Relaxed structures from a DFT study of the reaction N-H* + Ta(NtBu)(NEt2)3 → N-Ta(NtBu)(NEt2)2* + HNEt2 (first ligand exchange) on β-Si3N4(0001) with 6.0 NH2 and 6.0 NH per nm²

They can include metastable forms and reference structures, such as a clean host or a free molecule. Learned potentials proposed many of the starting structures, and made any amorphous part.

A slab (C12H73N72Si45Ta), relaxed in r2SCAN+rVV10 with the first 60 atoms held:
203
Lattice="13.1581 0 0 -6.5791 11.3953 0 0 0 30" pbc="T T F"
H 10.907 0.976 6
H 6.859 1.361 6
H 1.971 1.461 6
H 4.328 4.775 6
H 0.28 5.159 6
H 8.55 5.26 6
H -2.251 8.573 6
H 6.859 8.958 6
H 1.971 9.058 6
H 4.546 1.866 6.36
H -0.657 2.727 6.36
H 9.268 3.005 6.359
H -2.033 5.664 6.36
H 5.922 6.525 6.36
H 2.69 6.803 6.359
H 4.546 9.463 6.36
H -0.657 10.323 6.36
H -3.89 10.602 6.359
N 8.772 0 7.197
Si 10.487 0.212 7.197
Si 7.731 1.378 7.197
Si 1.52 2.207 7.197
N -0.203 2.392 7.197
N 4.609 2.426 7.197
N 8.752 2.779 7.197
N 2.193 3.798 7.197
Si 3.908 4.011 7.197
Si 1.152 5.177 7.197
Si 8.099 6.006 7.197
N -1.97 6.225 7.197
N 6.376 6.19 7.197
N 2.173 6.577 7.197
N -4.386 7.597 7.197
Si -2.672 7.809 7.197
Si 7.731 8.975 7.197
Si 1.52 9.804 7.197
N -0.203 9.989 7.197
N 4.609 10.023 7.197
N -4.406 10.375 7.197
N 4.386 0 8.649
N 10.985 1.02 8.649
N 1.97 1.372 8.649
N 6.782 1.406 8.649
Si 5.059 1.591 8.649
Si -1.152 2.42 8.649
Si 9.251 3.586 8.649
N -2.193 3.798 8.649
N 4.406 4.818 8.649
N 0.203 5.205 8.649
N 8.549 5.171 8.649
Si -1.52 5.39 8.649
Si 5.427 6.218 8.649
Si 2.672 7.384 8.649
N 4.386 7.597 8.649
N -2.173 8.617 8.649
N 1.97 8.969 8.649
N 6.782 9.003 8.649
Si 5.059 9.188 8.649
Si -1.152 10.017 8.649
Si -3.908 11.183 8.649
N 8.775 0.003 10.126
Si 10.496 0.203 10.11
Si 7.739 1.39 10.104
Si 1.505 2.206 10.104
N -0.221 2.392 10.098
N 4.618 2.411 10.098
N 8.761 2.793 10.098
N 2.193 3.796 10.132
Si 3.914 3.996 10.102
Si 1.16 5.187 10.099
Si 8.084 6.007 10.099
N -1.962 6.212 10.096
N 6.36 6.188 10.092
N 2.181 6.587 10.092
N -4.386 7.597 10.129
Si -2.665 7.798 10.102
Si 7.739 8.988 10.1
Si 1.507 9.809 10.097
N -0.219 9.992 10.094
N 4.619 10.012 10.092
N -4.397 10.39 10.096
Si 5.41 6.208 11.549
Si 2.666 7.405 11.549
N 1.95 8.973 11.541
Si 5.075 9.18 11.549
N 10.999 0.996 11.575
N 1.948 1.375 11.562
N 6.8 1.421 11.562
Si 5.081 1.587 11.562
Si -1.165 2.407 11.56
Si 9.246 3.602 11.559
N 4.412 4.798 11.557
N 0.217 5.217 11.556
N 8.53 5.176 11.554
Si -1.503 5.387 11.556
N 4.383 7.595 11.633
N -2.168 8.599 11.557
N 6.795 9.016 11.551
Si -1.159 10.004 11.559
Si -3.909 11.199 11.559
N 4.389 0 11.654
N -2.194 3.8 11.657
N -0.159 2.447 12.949
N 4.573 2.453 12.946
N 8.754 2.725 12.945
N 6.413 6.232 12.929
N -2.016 6.252 12.941
N 2.174 6.533 12.933
N -0.153 9.999 12.941
N 4.561 10.028 12.932
N -4.406 10.324 12.94
Si 10.481 0.203 13.046
Si 7.73 1.354 13.027
Si 1.541 2.212 13.025
Si 3.905 4.025 13.023
Si 1.158 5.168 13.01
Si 8.104 6.021 13.003
Si -2.681 7.827 13.021
Si 7.722 8.962 13.013
Si 1.545 9.802 13.008
N 2.198 3.801 13.183
N -4.386 7.601 13.177
N 2.197 11.39 13.153
H 4.178 1.822 13.642
H 9.492 2.707 13.646
H -0.456 3.19 13.584
H -2.435 5.621 13.622
H 2.916 6.516 13.631
H 6.075 6.911 13.61
H 4.143 9.389 13.609
H -3.653 10.279 13.626
H -0.487 10.673 13.63
H 11.91 1.434 14.283
N 2.083 1.376 14.438
N 4.34 4.93 14.432
N 0.159 5.102 14.426
N 8.627 5.178 14.418
N -2.247 8.722 14.434
N 6.715 8.885 14.416
N 2.147 9.01 14.407
N 11.004 0.993 14.489
N 6.762 1.266 14.453
H 8.28 4.232 14.511
H -0.494 5.866 14.542
H 6.046 9.635 14.527
H 1.751 0.428 14.554
H 5.32 5.139 14.56
H -1.271 8.937 14.579
H 6.11 2.009 14.656
H 1.808 8.101 14.677
H 2.3 9.633 15.191
H 7.26 0.952 15.277
H 1.968 1.905 15.292
H 3.925 4.584 15.286
H 0.693 4.948 15.272
H 8.486 5.7 15.274
H -2.692 8.411 15.286
H 7.223 8.718 15.274
H 10.471 4.242 15.497
H -1.351 3.235 16.002
C 10.92 3.77 16.379
Ta 10.695 1.009 16.477
H 8.122 3.644 16.566
H 3.216 8.458 16.634
H 0.773 9.545 16.557
H 5.796 10.206 16.706
H -5.745 10.89 16.682
H -0.961 5.428 16.907
N 9.995 2.786 16.967
N 2.966 11.132 17.034
C 6.484 10.843 17.275
N 12.474 0.779 17.36
C 8.74 3.359 17.43
C -1.765 4.843 17.355
H 0.1 2.719 17.532
H -2.568 5.539 17.604
C 0.94 9.858 17.589
C 3.215 8.778 17.677
H 7.736 1.492 17.818
H 0.379 10.779 17.757
C 2.432 10.085 17.878
H 8.947 4.285 17.978
H 4.253 8.915 17.986
H 1.172 1.438 18.054
C 0.123 1.763 18.07
C 7.948 2.433 18.326
H -1.4 4.402 18.285
H 2.783 7.98 18.286
H 0.536 9.088 18.252
H 7.151 9.157 18.448
H 7.006 2.905 18.61
C 6.779 10.171 18.611
H 8.51 2.205 19.233
H 5.879 10.112 19.224
H -5.618 10.715 19.174
C 2.58 10.5 19.351
C -0.325 2.007 19.508
H 11.789 2.328 19.521
H 3.621 10.747 19.567
H 1.97 11.377 19.566
H 0.282 2.785 19.979
H 2.266 9.69 20.014
H -0.249 1.099 20.107
